Relaxed structures: P21/c La2Si2O7(001) on P63mc CdBr2(0001) [4H polytype]

2 cells of La2Si2O7(001) on 7 of CdBr2(0001), with [110] along [5-4-10]; the film is strained by +4.5% and −2.7% in the plane and −0.9% along its normal. The learned potential PET-MAD placed the film on the substrate, for up to three pairs of terminations. DFT then relaxed up to 6 Å on each side of the interface, with the rest of the substrate held and the rest of the film rigid, and the same atoms of each slab alone.

The interface (56 Br, 28 Cd, 24 La, 84 O and 24 Si atoms), relaxed in r2SCAN+rVV10:
216
Lattice="-1.995 10.3662 0 -7.9799 -6.9108 0 0 0 57.6" pbc="T T F"
Br -7.98 -4.611 6.926
Br -5.985 -1.156 6.926
Br -1.995 -1.156 6.926
Br -7.98 2.3 6.926
Br -3.99 2.3 6.926
Br -5.985 5.755 6.926
Br -1.995 5.755 6.926
Cd -7.979 -2.307 8.487
Cd -3.989 -2.307 8.487
Cd -5.984 1.148 8.487
Cd -1.994 1.148 8.487
Cd -7.979 4.603 8.487
Cd -3.989 4.603 8.487
Cd -1.994 8.059 8.487
Br -5.985 -3.459 10.048
Br -7.98 -0.004 10.048
Br -3.99 -0.004 10.048
Br -5.985 3.451 10.048
Br -1.995 3.451 10.048
Br -3.99 6.907 10.048
Br -1.995 10.362 10.048
Br -7.98 -2.304 13.19
Br -3.99 -2.304 13.19
Br -5.985 1.152 13.19
Br -1.995 1.152 13.19
Br -7.98 4.607 13.19
Br -3.99 4.607 13.19
Br -1.995 8.063 13.19
Cd -7.98 -4.607 14.761
Cd -5.985 -1.152 14.761
Cd -1.995 -1.152 14.761
Cd -7.98 2.304 14.761
Cd -3.99 2.304 14.761
Cd -5.985 5.759 14.761
Cd -1.995 5.759 14.761
Br -5.985 -3.455 16.332
Br -7.98 0 16.332
Br -3.99 0 16.332
Br 0 0 16.332
Br -5.985 3.455 16.332
Br -1.995 3.455 16.332
Br -3.99 6.911 16.332
Br -7.98 -4.607 19.497
Br -5.985 -1.152 19.497
Br -1.995 -1.152 19.497
Br -7.98 2.304 19.497
Br -3.99 2.304 19.497
Br -5.985 5.759 19.497
Br -1.995 5.759 19.497
Cd -7.98 -2.304 21.068
Cd -3.99 -2.304 21.068
Cd -5.985 1.152 21.068
Cd -1.995 1.152 21.068
Cd -7.98 4.607 21.068
Cd -3.99 4.607 21.068
Cd -1.995 8.063 21.068
Br -5.985 -3.455 22.638
Br -7.98 0 22.638
Br -3.99 0 22.638
Br 0 0 22.638
Br -5.985 3.455 22.638
Br -1.995 3.455 22.638
Br -3.99 6.911 22.638
Br -8.005 -2.335 25.637
Br -2.101 1.185 25.73
Br -1.959 8.016 25.683
Br -3.86 -2.315 25.776
Br -5.928 1.158 25.753
Br -8.005 4.562 25.811
Br -4.37 4.748 26.245
Cd -5.884 -1.215 27.08
Cd -8.006 -4.66 27.199
Cd -1.939 -1.118 27.208
Cd -1.975 5.674 27.176
Cd -8.014 2.319 27.253
Cd -4.016 2.239 27.445
Cd -5.708 5.533 28.598
Br -6.032 -3.417 28.726
Br -7.906 -0.075 28.753
Br -1.994 3.4 28.829
Br -0.009 0.048 28.899
Br -3.955 -0.188 29.018
Br -3.502 7.178 29.012
Br -6.071 2.923 29.156
O -5.787 5.951 30.698
O -8.044 -2.328 31.043
O -3.504 4.959 31.63
La -1.673 6.115 31.566
La -4.863 -2.489 31.657
Si -5.071 5.146 31.937
Si -7.891 -3.461 32.211
O -0.914 2.213 32.168
O -6.332 -3.853 32.333
O -5.859 3.841 32.372
O -3.855 1.662 33.049
O -8.889 3.415 33.034
La -1.299 0.24 33.064
La -6.274 1.858 33.129
O -5.245 6.303 33.136
O -2.867 7.675 33.094
O -5.907 -0.993 33.22
O -3.204 -1.522 33.295
O -8.223 0.111 33.35
O -8.258 -2.503 33.553
Si -4.341 7.518 33.748
Si -7.376 -1.18 33.907
Si -3.569 1.99 34.592
Si -8.572 3.699 34.579
O -3.155 3.506 35.034
O -6.145 -5.168 35.052
O -2.48 0.896 35.12
O -7.499 2.581 35.102
O -4.995 1.58 35.319
O -4.161 7.493 35.348
O -2.02 10.207 35.31
La -4.545 -0.955 35.423
La -1.583 7.692 35.41
O -7.128 -1.028 35.48
O -4.895 -3.104 36.333
O -1.901 5.543 36.345
Si -5.707 -4.503 36.477
Si -2.71 4.144 36.478
La -1.226 0.733 37.244
La -6.213 2.461 37.244
O -1.772 3.12 37.332
O -6.76 4.848 37.332
O -7.016 -4.235 37.426
O -4.023 4.404 37.426
O -3.203 -0.753 37.497
O -8.19 0.975 37.497
O -5.76 -0.31 37.598
O -2.767 8.328 37.598
La -7.67 -1.865 37.691
La -4.677 6.774 37.691
Si -4.378 -0.087 38.418
Si -9.366 1.641 38.418
O -4.152 1.515 38.507
O -9.139 3.243 38.507
O -1.286 1.569 39.512
O -6.273 3.297 39.512
La -3.078 3.341 39.517
La -8.066 5.069 39.517
O -4.159 -3.549 39.665
O -1.167 5.089 39.665
O -6.532 -2.564 39.913
O -4.433 -0.836 39.867
O -9.421 0.891 39.867
O -3.54 6.074 39.913
Si -4.982 -2.294 40.335
Si -1.99 6.344 40.335
Si -1.088 1.375 41.102
Si -6.075 3.103 41.102
O -7.519 -5.267 41.524
O -4.526 3.371 41.524
O -1.64 -0.082 41.57
O -6.628 1.645 41.57
O -1.911 2.63 41.773
O -6.898 4.357 41.773
La -7.982 -2.534 41.922
O -4.782 -2.487 41.925
La -4.989 6.105 41.922
O -1.79 6.152 41.925
O -6.903 -0.708 42.929
O -3.91 7.93 42.929
Si -1.693 -0.834 43.019
Si -6.68 0.894 43.019
La -3.388 2.669 43.748
La -8.375 4.397 43.748
O -5.299 1.121 43.838
O -2.307 9.76 43.838
O -2.869 -0.166 43.94
O -7.856 1.562 43.94
O -7.033 -3.597 44.011
O -4.041 5.041 44.011
O -1.302 4.6 44.106
O -6.289 6.328 44.106
La -4.844 -1.655 44.196
La -1.851 6.983 44.196
Si -8.364 -3.364 44.932
Si -5.371 5.275 44.932
O -1.235 2.172 45.033
O -6.223 3.9 45.033
La -1.52 0.033 46.037
La -6.507 1.761 46.037
O -3.934 1.981 46.044
O -8.921 3.709 46.044
O -6.065 -0.788 46.105
O -3.072 7.851 46.105
O -3.594 -1.844 46.301
O -8.582 -0.116 46.301
O -7.91 -2.728 46.371
O -4.918 5.91 46.371
Si -7.493 -1.215 46.818
Si -4.5 7.423 46.818
Si -3.742 1.948 47.638
Si -8.729 3.676 47.638
O -2.928 0.595 48.093
O -7.915 2.322 48.093
O -2.785 3.146 48.22
O -7.773 4.873 48.22
La -4.802 -1.205 48.32
O -0.239 0.073 48.269
O -5.227 1.801 48.269
La -1.809 7.434 48.32
O -7.208 -0.93 48.365
O -4.216 7.709 48.365
O -5.176 -3.112 49.287
O -2.184 5.526 49.287
Si -6.072 -4.411 49.526
O -7.65 -4.096 49.496
Si -3.08 4.228 49.526
O -4.657 4.542 49.496
La -1.389 1.628 49.817
La -6.376 3.356 49.817
O -2.677 3.228 50.737
O -7.665 4.956 50.737

The strained slab of P21/c La2Si2O7(001) alone (24 La, 84 O and 24 Si atoms), relaxed in r2SCAN+rVV10:
132
Lattice="-1.995 10.3662 0 -7.9799 -6.9108 0 0 0 33.6" pbc="T T F"
O -5.592 6.21 6.762
O -8.07 -2.409 6.953
La -4.785 -2.53 7.719
O -3.447 4.957 7.722
La -1.623 6.03 7.75
Si -5.031 5.213 7.912
Si -7.876 -3.452 8.199
O -5.861 3.872 8.182
O -0.898 2.22 8.295
O -6.328 -3.829 8.389
La -1.279 0.258 9.221
O -3.838 1.715 9.168
La -6.244 1.997 9.23
O -8.861 3.442 9.164
O -2.832 7.628 9.225
O -5.854 -0.939 9.281
O -5.194 6.216 9.28
O -3.162 -1.563 9.394
O -8.262 -2.366 9.463
O -8.15 0.21 9.475
Si -4.319 7.464 9.861
Si -7.316 -1.118 9.961
Si -3.551 2.011 10.715
Si -8.554 3.737 10.709
O -3.121 3.525 11.149
O -6.139 -5.123 11.166
O -2.467 0.907 11.235
O -7.457 2.648 11.229
O -4.974 1.603 11.438
O -1.999 10.227 11.433
O -7.093 -1.108 11.547
La -4.528 -0.954 11.522
O -4.136 7.483 11.466
La -1.569 7.703 11.525
O -4.863 -3.087 12.462
O -1.873 5.558 12.465
Si -5.683 -4.482 12.599
Si -2.687 4.161 12.598
La -1.205 0.745 13.358
La -6.192 2.473 13.358
O -1.752 3.132 13.447
O -6.739 4.86 13.447
O -6.995 -4.222 13.54
O -4.002 4.416 13.54
O -3.182 -0.741 13.612
O -8.169 0.987 13.612
O -5.739 -0.298 13.712
O -2.746 8.341 13.712
La -7.649 -1.852 13.806
La -4.656 6.786 13.806
Si -4.357 -0.074 14.532
Si -9.345 1.653 14.532
O -4.131 1.528 14.621
O -9.118 3.255 14.621
O -1.264 1.581 15.627
O -6.252 3.309 15.627
La -3.057 3.354 15.632
La -8.045 5.081 15.632
O -4.138 -3.537 15.78
O -1.146 5.101 15.78
O -6.511 -2.552 16.028
O -4.412 -0.824 15.981
O -9.4 0.904 15.981
O -3.519 6.087 16.028
Si -4.961 -2.282 16.45
Si -1.969 6.357 16.45
Si -1.067 1.387 17.217
Si -6.054 3.115 17.217
O -7.498 -5.255 17.639
O -4.505 3.384 17.639
O -1.619 -0.07 17.685
O -6.606 1.658 17.685
O -1.89 2.642 17.888
O -6.877 4.37 17.888
La -7.961 -2.521 18.036
O -4.761 -2.474 18.04
La -4.968 6.117 18.036
O -1.769 6.164 18.04
O -6.882 -0.696 19.044
O -3.889 7.943 19.044
Si -1.672 -0.821 19.134
Si -6.659 0.907 19.134
La -3.367 2.682 19.863
La -8.354 4.409 19.863
O -5.278 1.134 19.953
O -2.286 9.772 19.953
O -7.012 -3.585 20.126
O -2.848 -0.154 20.055
O -7.835 1.574 20.055
O -4.02 5.054 20.126
O -1.28 4.613 20.22
O -6.268 6.34 20.22
La -4.823 -1.643 20.311
La -1.83 6.996 20.311
Si -8.343 -3.351 21.047
Si -5.35 5.287 21.047
O -1.214 2.184 21.148
O -6.202 3.912 21.148
O -6.044 -0.775 22.22
La -1.499 0.046 22.151
La -6.486 1.773 22.151
O -3.913 1.994 22.158
O -8.9 3.721 22.158
O -3.051 7.863 22.22
O -3.573 -1.831 22.416
O -8.561 -0.104 22.416
O -7.889 -2.716 22.485
O -4.896 5.922 22.485
Si -7.472 -1.203 22.933
Si -4.479 7.436 22.933
Si -3.721 1.961 23.753
Si -8.709 3.688 23.753
O -2.907 0.607 24.207
O -7.894 2.335 24.207
O -2.764 3.158 24.335
O -7.752 4.886 24.335
La -4.781 -1.192 24.435
O -0.218 0.086 24.384
O -5.206 1.814 24.384
La -1.788 7.446 24.435
O -7.188 -0.917 24.48
O -4.195 7.721 24.48
O -5.155 -3.1 25.402
O -2.163 5.539 25.402
Si -6.051 -4.398 25.64
O -7.629 -4.084 25.61
Si -3.059 4.24 25.64
O -4.636 4.555 25.61
La -1.368 1.641 25.931
La -6.355 3.368 25.931
O -2.656 3.24 26.851
O -7.644 4.968 26.851

The interface (56 Br, 28 Cd, 24 La, 84 O and 24 Si atoms), relaxed in r2SCAN+rVV10:
216
Lattice="-1.995 10.3662 0 -7.9799 -6.9108 0 0 0 60.48" pbc="T T F"
Br -7.98 -4.611 7.899
Br -5.985 -1.156 7.899
Br -1.995 -1.156 7.899
Br -7.98 2.3 7.899
Br -3.99 2.3 7.899
Br -5.985 5.755 7.899
Br -1.995 5.755 7.899
Cd -7.979 -2.307 9.46
Cd -3.989 -2.307 9.46
Cd -5.984 1.148 9.46
Cd -1.994 1.148 9.46
Cd -7.979 4.603 9.46
Cd -3.989 4.603 9.46
Cd -1.994 8.059 9.46
Br -5.985 -3.459 11.021
Br -7.98 -0.004 11.021
Br -3.99 -0.004 11.021
Br -5.985 3.451 11.021
Br -1.995 3.451 11.021
Br -3.99 6.907 11.021
Br -1.995 10.362 11.021
Br -7.98 -2.304 14.163
Br -3.99 -2.304 14.163
Br -5.985 1.152 14.163
Br -1.995 1.152 14.163
Br -7.98 4.607 14.163
Br -3.99 4.607 14.163
Br -1.995 8.063 14.163
Cd -7.98 -4.607 15.734
Cd -5.985 -1.152 15.734
Cd -1.995 -1.152 15.734
Cd -7.98 2.304 15.734
Cd -3.99 2.304 15.734
Cd -5.985 5.759 15.734
Cd -1.995 5.759 15.734
Br -5.985 -3.455 17.304
Br -7.98 0 17.304
Br -3.99 0 17.304
Br 0 0 17.304
Br -5.985 3.455 17.304
Br -1.995 3.455 17.304
Br -3.99 6.911 17.304
Br -7.98 -4.607 20.469
Br -5.985 -1.152 20.469
Br -1.995 -1.152 20.469
Br -7.98 2.304 20.469
Br -3.99 2.304 20.469
Br -5.985 5.759 20.469
Br -1.995 5.759 20.469
Cd -7.98 -2.304 22.04
Cd -3.99 -2.304 22.04
Cd -5.985 1.152 22.04
Cd -1.995 1.152 22.04
Cd -7.98 4.607 22.04
Cd -3.99 4.607 22.04
Cd -1.995 8.063 22.04
Br -5.985 -3.455 23.611
Br -7.98 0 23.611
Br -3.99 0 23.611
Br 0 0 23.611
Br -5.985 3.455 23.611
Br -1.995 3.455 23.611
Br -3.99 6.911 23.611
Br -1.984 1.103 26.749
Br -5.945 1.2 26.715
Br -8.029 -2.277 26.83
Br -3.964 -2.288 26.805
Br -7.941 4.702 26.759
Br -3.837 4.723 26.807
Br -1.909 8.072 26.876
Cd -5.99 -1.121 28.228
Cd -3.984 2.372 28.226
Cd -7.965 -4.626 28.282
Cd -7.898 2.423 28.341
Cd -1.903 -1.155 28.381
Cd -5.884 5.805 28.36
Cd -1.962 5.805 28.656
Br -5.921 3.571 29.839
Br -3.943 0.014 29.88
Br -7.825 0.095 29.88
Br -1.965 3.316 29.888
Br -6.004 -3.361 29.965
Br -9.905 3.513 29.956
Br -3.99 6.991 30.016
O -1.77 5.578 32.085
O -5.793 1.831 32.2
La -7.619 -1.771 32.629
La -3.616 1.772 32.712
O -3.812 3.92 32.657
O -7.729 0.253 33.235
Si -2.508 4.677 33.202
Si -6.418 1.119 33.512
O -1.316 3.526 33.526
O -5.128 0.152 33.923
O -6.518 -2.546 34.596
O -2.425 0.956 34.626
O -2.848 5.481 34.572
O -6.741 2.199 34.68
La -7.911 -5.022 34.837
La -3.845 -1.63 34.858
O -9.455 2.985 34.871
O -5.457 6.391 34.897
O -7.635 4.659 35.2
O -3.566 7.994 35.229
Si -7.911 3.064 35.393
Si -3.898 6.406 35.391
Si -6.647 -2.385 36.217
Si -2.635 1.06 36.24
O -7.572 -1.128 36.655
O -3.589 2.304 36.656
O -7.223 -3.792 36.767
O -5.128 -2.245 36.812
O -3.173 -0.371 36.767
O -1.129 1.223 36.853
O -7.983 2.69 36.977
La -6.429 5.529 37.018
O -3.961 5.989 36.962
La -2.423 9.01 37.01
Si -8.167 -0.745 38.139
Si -4.177 2.709 38.14
O -5.468 3.67 38.079
O -1.47 7.14 38.071
La -8.247 -4.49 38.871
La -4.257 -1.035 38.871
O -8.626 -2.071 38.96
O -4.636 1.385 38.96
O -7.012 -0.043 39.053
O -3.022 3.412 39.053
O -7.855 5.23 39.124
O -3.865 8.685 39.124
O -9.635 3.135 39.225
O -5.645 6.59 39.225
La -7.285 2.4 39.318
La -3.295 5.856 39.318
Si -5.016 -4.081 40.045
Si -1.026 -0.626 40.045
O -5.821 -2.678 40.134
O -1.831 0.778 40.134
O -8.502 -3.692 41.14
La -7.495 -1.381 41.144
O -4.512 -0.236 41.14
La -3.505 2.075 41.144
O -5.929 2.988 41.292
O -1.939 6.444 41.292
O -8.081 1.328 41.541
O -4.091 4.784 41.541
O -6.682 5.609 41.494
O -2.692 9.065 41.494
Si -5.631 4.459 41.963
Si -1.641 7.915 41.963
Si -4.624 -0.49 42.73
Si -0.634 2.966 42.73
O -7.56 -5.093 43.198
O -3.57 -1.638 43.198
O -6.162 -0.815 43.151
O -2.172 2.64 43.151
O -8.315 -2.475 43.4
O -4.325 0.981 43.4
La -6.747 1.895 43.549
La -2.757 5.35 43.549
O -5.745 4.206 43.553
O -1.755 7.662 43.553
Si -7.233 -5.771 44.647
Si -3.243 -2.316 44.647
O -8.426 3.19 44.557
O -4.436 6.645 44.557
La -6.958 -1.89 45.376
La -2.968 1.566 45.376
O -4.609 -2.618 45.466
O -0.619 0.838 45.466
O -6.388 -4.715 45.568
O -2.398 -1.26 45.568
O -7.233 0.555 45.639
O -3.243 4.011 45.639
O -5.623 2.584 45.733
O -1.633 6.04 45.733
La -5.997 5.001 45.824
La -2.007 8.457 45.824
Si -6.084 1.266 46.56
Si -2.094 4.721 46.56
O -4.783 0.305 46.661
O -0.793 3.76 46.661
La -7.801 -5.013 47.689
O -6.253 -2.063 47.717
La -3.811 -1.558 47.689
O -2.263 1.392 47.717
O -9.187 2.665 47.845
O -5.197 6.121 47.845
O -7.189 4.306 47.932
O -3.199 7.762 47.932
O -6.695 1.664 48.028
O -2.705 5.119 48.028
Si -7.692 2.86 48.468
Si -3.702 6.316 48.468
Si -6.3 -2.424 49.306
Si -2.311 1.031 49.306
O -6.745 -3.972 49.519
O -2.755 -0.516 49.519
O -4.727 -2.509 49.756
O -0.737 0.947 49.756
La -6.468 5.515 49.845
La -2.478 8.971 49.845
O -7.178 -1.312 50.089
O -3.188 2.144 50.089
O -7.889 2.968 50.08
O -3.899 6.424 50.08
O -9.054 0.441 50.957
O -5.064 3.897 50.957
Si -8.152 -0.925 51.33
Si -4.162 2.53 51.33
O -5.161 1.33 51.656
O -1.171 4.786 51.656
La -7.195 1.77 52.025
La -3.205 5.225 52.025
O -7.314 -0.346 52.583
O -3.324 3.109 52.583

The strained slab of P21/c La2Si2O7(001) alone (24 La, 84 O and 24 Si atoms), relaxed in r2SCAN+rVV10:
132
Lattice="-1.995 10.3662 0 -7.9799 -6.9108 0 0 0 33.6" pbc="T T F"
O -6.966 0.881 6.54
O -2.964 4.328 6.54
La -7.115 -1.229 7.134
La -3.131 2.22 7.141
O -9.157 -0.753 7.449
O -5.174 2.712 7.437
Si -6.126 1.476 7.787
Si -2.134 4.923 7.793
O -5.181 0.134 8.143
O -1.2 3.579 8.162
O -7.088 1.845 9.043
O -3.107 5.302 9.038
O -6.385 -2.398 9.072
O -2.396 1.047 9.075
La -7.782 -4.965 9.312
La -3.794 -1.504 9.311
O -9.531 3.06 9.378
O -5.545 6.521 9.378
O -7.509 4.509 9.636
O -3.522 7.968 9.629
Si -7.96 2.96 9.839
Si -3.974 6.419 9.835
Si -6.574 -2.299 10.689
Si -2.582 1.153 10.692
O -7.582 -1.105 11.116
O -3.589 2.349 11.117
O -7.066 -3.755 11.213
O -3.076 -0.301 11.217
O -5.077 -2.105 11.301
O -1.085 1.347 11.302
O -8.011 2.584 11.422
O -4.021 6.048 11.419
La -6.456 5.572 11.475
La -2.467 9.023 11.475
O -5.487 3.701 12.522
O -1.498 7.155 12.525
Si -8.177 -0.705 12.598
Si -4.187 2.75 12.598
La -8.255 -4.449 13.33
La -4.266 -0.994 13.33
O -8.634 -2.029 13.418
O -4.644 1.426 13.418
O -7.021 -0.002 13.512
O -3.031 3.453 13.512
O -7.864 5.271 13.583
O -3.874 8.726 13.583
O -9.644 3.176 13.684
O -5.654 6.631 13.684
La -7.293 2.442 13.777
La -3.303 5.897 13.777
Si -5.024 -4.04 14.504
Si -1.034 -0.585 14.504
O -5.829 -2.637 14.593
O -1.839 0.819 14.593
O -8.511 -3.651 15.598
La -7.504 -1.34 15.603
O -4.521 -0.195 15.598
La -3.514 2.116 15.603
O -5.937 3.029 15.751
O -1.947 6.485 15.751
O -8.09 1.369 16
O -4.1 4.825 16
O -6.69 5.65 15.953
O -2.7 9.106 15.953
Si -5.639 4.5 16.421
Si -1.649 7.956 16.421
Si -4.632 -0.449 17.189
Si -0.642 3.007 17.189
O -6.17 -0.774 17.61
O -2.181 2.681 17.61
O -7.569 -5.052 17.657
O -3.579 -1.597 17.657
O -8.324 -2.434 17.859
O -4.334 1.022 17.859
La -6.755 1.936 18.008
O -5.753 4.248 18.011
La -2.765 5.391 18.008
O -1.763 7.703 18.011
O -8.434 3.231 19.015
O -4.444 6.686 19.015
Si -7.241 -5.73 19.105
Si -3.251 -2.275 19.105
La -6.967 -1.849 19.835
La -2.977 1.607 19.835
O -4.617 -2.576 19.924
O -0.627 0.879 19.924
O -6.397 -4.674 20.026
O -2.407 -1.219 20.026
O -7.241 0.596 20.097
O -3.251 4.052 20.097
O -5.631 2.626 20.192
O -1.641 6.081 20.192
La -6.005 5.043 20.283
La -2.015 8.498 20.283
Si -6.092 1.307 21.018
Si -2.102 4.762 21.018
O -4.791 0.346 21.119
O -0.801 3.801 21.119
La -7.809 -4.972 22.148
La -3.819 -1.517 22.148
O -6.261 -2.022 22.175
O -2.271 1.433 22.175
O -9.195 2.706 22.303
O -5.205 6.162 22.303
O -7.197 4.347 22.39
O -3.207 7.803 22.39
O -6.703 1.705 22.487
O -2.713 5.16 22.487
Si -7.701 2.902 22.926
Si -3.711 6.357 22.926
Si -6.309 -2.383 23.765
Si -2.319 1.073 23.765
O -6.753 -3.931 23.978
O -2.763 -0.475 23.978
O -4.735 -2.467 24.215
O -0.745 0.988 24.215
La -6.477 5.557 24.303
La -2.487 9.012 24.303
O -7.186 -1.271 24.547
O -3.196 2.185 24.547
O -7.897 3.01 24.539
O -3.907 6.465 24.539
O -9.062 0.482 25.416
O -5.072 3.938 25.416
Si -8.161 -0.884 25.789
Si -4.17 2.571 25.789
O -5.17 1.371 26.115
O -1.179 4.827 26.115
La -7.204 1.811 26.484
La -3.214 5.266 26.484
O -7.322 -0.305 27.042
O -3.332 3.15 27.042
